Relaxed structures from a DFT study of atomic F adsorbed on bare RuAl(110)

They can include metastable forms and reference structures, such as a clean host or a free molecule. Learned potentials proposed many of the starting structures, and made any amorphous part.

A slab (Al32FRu32), relaxed in rev-vdW-DF2 with the first 32 atoms held:
65
Lattice="11.9714 0 0 -5.9857 8.465 0 0 0 23.1242" pbc="T T F"
Al 1.496 0 5.027
Al 4.489 0 5.027
Al 7.482 0 5.027
Al 10.475 0 5.027
Ru 0 2.116 5.027
Ru 2.993 2.116 5.027
Ru 5.986 2.116 5.027
Ru 8.978 2.116 5.027
Al -1.496 4.233 5.027
Al 1.496 4.233 5.027
Al 4.489 4.233 5.027
Al 7.482 4.233 5.027
Ru -2.993 6.349 5.027
Ru 0 6.349 5.027
Ru 2.993 6.349 5.027
Ru 5.986 6.349 5.027
Ru 0 0 7.143
Ru 2.993 0 7.143
Ru 5.986 0 7.143
Ru 8.978 0 7.143
Al -1.496 2.116 7.143
Al 1.496 2.116 7.143
Al 4.489 2.116 7.143
Al 7.482 2.116 7.143
Ru -2.993 4.233 7.143
Ru 0 4.233 7.143
Ru 2.993 4.233 7.143
Ru 5.986 4.233 7.143
Al -4.489 6.349 7.143
Al -1.496 6.349 7.143
Al 1.496 6.349 7.143
Al 4.489 6.349 7.143
Al 4.485 0.003 9.233
Ru 0.002 2.112 9.238
Ru 2.995 2.119 9.239
Ru 5.985 2.116 9.241
Ru 8.978 2.113 9.234
Al -1.49 4.219 9.213
Al 1.483 4.227 9.244
Al 4.49 4.231 9.231
Al 7.484 4.231 9.238
Ru 2.996 6.343 9.238
Ru 5.986 6.347 9.244
Al -4.491 8.458 9.21
Al 1.502 8.456 9.211
Al 4.489 8.46 9.232
Ru -2.979 6.341 9.274
Ru -0.018 6.343 9.284
Ru 2.934 0.059 11.315
Ru 6.031 0.087 11.303
Al 10.485 2.032 11.343
Ru -2.938 4.186 11.302
Ru -0.077 4.191 11.336
Ru 5.974 4.245 11.328
Ru 2.996 4.252 11.325
Al 1.497 6.345 11.347
Ru -5.948 8.443 11.32
Ru 2.962 8.457 11.322
Al 4.475 2.138 11.378
Al 1.46 2.176 11.36
Al 7.507 2.173 11.368
Al 7.501 6.319 11.371
Al 4.488 6.365 11.383
Al -1.504 6.529 11.465
F -1.134 5.642 12.948

A slab (Al32FRu32), relaxed in vdW-DF2 with the first 32 atoms held:
65
Lattice="12.2309 0 0 -6.1155 8.6486 0 0 0 23.6256" pbc="T T F"
Al 1.528 0 5.136
Al 4.586 0 5.136
Al 7.644 0 5.136
Al 10.702 0 5.136
Ru 0 2.162 5.136
Ru 3.058 2.162 5.136
Ru 6.116 2.162 5.136
Ru 9.173 2.162 5.136
Al -1.529 4.324 5.136
Al 1.529 4.324 5.136
Al 4.586 4.324 5.136
Al 7.644 4.324 5.136
Ru -3.058 6.487 5.136
Ru 0 6.487 5.136
Ru 3.058 6.487 5.136
Ru 6.116 6.487 5.136
Ru 0 0 7.298
Ru 3.058 0 7.298
Ru 6.116 0 7.298
Ru 9.173 0 7.298
Al -1.528 2.162 7.298
Al 1.529 2.162 7.298
Al 4.586 2.162 7.298
Al 7.644 2.162 7.298
Ru -3.058 4.324 7.298
Ru 0 4.324 7.298
Ru 3.058 4.324 7.298
Ru 6.116 4.324 7.298
Al -4.586 6.487 7.298
Al -1.528 6.487 7.298
Al 1.529 6.487 7.298
Al 4.586 6.487 7.298
Al 4.587 0.01 9.433
Ru 0.001 2.155 9.43
Ru 3.059 2.168 9.434
Ru 6.114 2.168 9.435
Ru 9.172 2.156 9.43
Al -1.528 4.309 9.412
Al 1.516 4.32 9.441
Al 4.587 4.326 9.431
Al 7.654 4.322 9.439
Ru 3.059 6.482 9.435
Ru 6.114 6.484 9.436
Al -4.59 8.64 9.404
Al 1.533 8.639 9.406
Al 4.585 8.641 9.429
Ru -3.039 6.479 9.487
Ru -0.021 6.48 9.492
Ru 2.984 0.098 11.559
Ru 6.18 0.103 11.559
Al 10.711 2.058 11.584
Al 1.481 2.236 11.604
Al 4.582 2.191 11.622
Al 7.682 2.231 11.608
Ru -2.992 4.253 11.566
Ru -0.071 4.261 11.576
Ru 3.062 4.344 11.576
Ru 6.109 4.343 11.577
Al 1.521 6.473 11.596
Al 4.585 6.499 11.625
Al 7.661 6.46 11.599
Ru -6.079 8.622 11.568
Ru 3.024 8.632 11.571
Al -1.536 6.757 11.711
F -1.468 5.796 13.189

A slab (Al32FRu32), relaxed in RPBE with the first 32 atoms held:
65
Lattice="12.0857 0 0 -6.0428 8.5458 0 0 0 23.345" pbc="T T F"
Al 1.51 0 5.075
Al 4.532 0 5.075
Al 7.554 0 5.075
Al 10.575 0 5.075
Ru 0 2.137 5.075
Ru 3.022 2.137 5.075
Ru 6.043 2.137 5.075
Ru 9.064 2.137 5.075
Al -1.51 4.273 5.075
Al 1.51 4.273 5.075
Al 4.532 4.273 5.075
Al 7.554 4.273 5.075
Ru -3.022 6.41 5.075
Ru 0 6.41 5.075
Ru 3.022 6.41 5.075
Ru 6.043 6.41 5.075
Ru 0 0 7.212
Ru 3.022 0 7.212
Ru 6.043 0 7.212
Ru 9.064 0 7.212
Al -1.51 2.137 7.212
Al 1.51 2.137 7.212
Al 4.532 2.137 7.212
Al 7.554 2.137 7.212
Ru -3.022 4.273 7.212
Ru 0 4.273 7.212
Ru 3.022 4.273 7.212
Ru 6.043 4.273 7.212
Al -4.532 6.41 7.212
Al -1.51 6.41 7.212
Al 1.51 6.41 7.212
Al 4.532 6.41 7.212
Al 4.528 0.002 9.325
Ru 0.002 2.134 9.32
Ru 3.022 2.138 9.322
Ru 6.043 2.135 9.323
Ru 9.064 2.135 9.317
Al -1.505 4.262 9.307
Al 1.5 4.269 9.335
Al 4.534 4.272 9.326
Al 7.553 4.272 9.328
Ru 3.025 6.404 9.32
Ru 6.042 6.408 9.326
Al -4.534 8.54 9.307
Al 1.517 8.538 9.307
Al 4.532 8.542 9.326
Ru -3.006 6.402 9.361
Ru -0.019 6.404 9.37
Ru 2.976 0.056 11.428
Ru 6.078 0.082 11.417
Al 10.583 2.059 11.432
Al 1.48 2.184 11.446
Ru -2.977 4.223 11.414
Ru -0.066 4.226 11.444
Ru 3.022 4.29 11.441
Ru 6.036 4.285 11.446
Al 1.515 6.407 11.432
Ru -6.013 8.526 11.437
Ru 2.996 8.536 11.44
Al 4.52 2.163 11.46
Al 7.574 2.181 11.452
Al 4.531 6.421 11.466
Al 7.567 6.388 11.454
Al -1.516 6.556 11.578
F -1.178 5.81 13.148
